Relaxed crystal structures

Mn4Ni7Zn (P4mm), relaxed in r2SCAN:
{"group": "P4mm", "cell": {"a": 3.661, "c": 10.41}, "sites": [["Mn", "1a", 0, 0, 0], ["Mn", "1b", 0.5, 0.5, 0.0027], ["Mn", "1a", 0, 0, 0.3376], ["Mn", "1a", 0, 0, 0.6678], ["Zn", "1b", 0.5, 0.5, 0.3369], ["Ni", "1b", 0.5, 0.5, 0.6663], ["Ni", "2c", 0.5, 0, 0.1702], ["Ni", "2c", 0.5, 0, 0.5033], ["Ni", "2c", 0.5, 0, 0.8318]]}

Mn4Ni7Zn (P4/mmm), relaxed in r2SCAN:
{"group": "P4/mmm", "cell": {"a": 3.648, "c": 20.878}, "sites": [["Zn", "1a", 0, 0, 0], ["Zn", "1c", 0.5, 0.5, 0], ["Ni", "4i", 0, 0.5, 0.0815], ["Mn", "2g", 0, 0, 0.1662], ["Mn", "2h", 0.5, 0.5, 0.1645], ["Ni", "4i", 0, 0.5, 0.2503], ["Mn", "2g", 0, 0, 0.3327], ["Ni", "2h", 0.5, 0.5, 0.3326], ["Ni", "4i", 0, 0.5, 0.415], ["Mn", "1b", 0, 0, 0.5], ["Mn", "1d", 0.5, 0.5, 0.5]]}
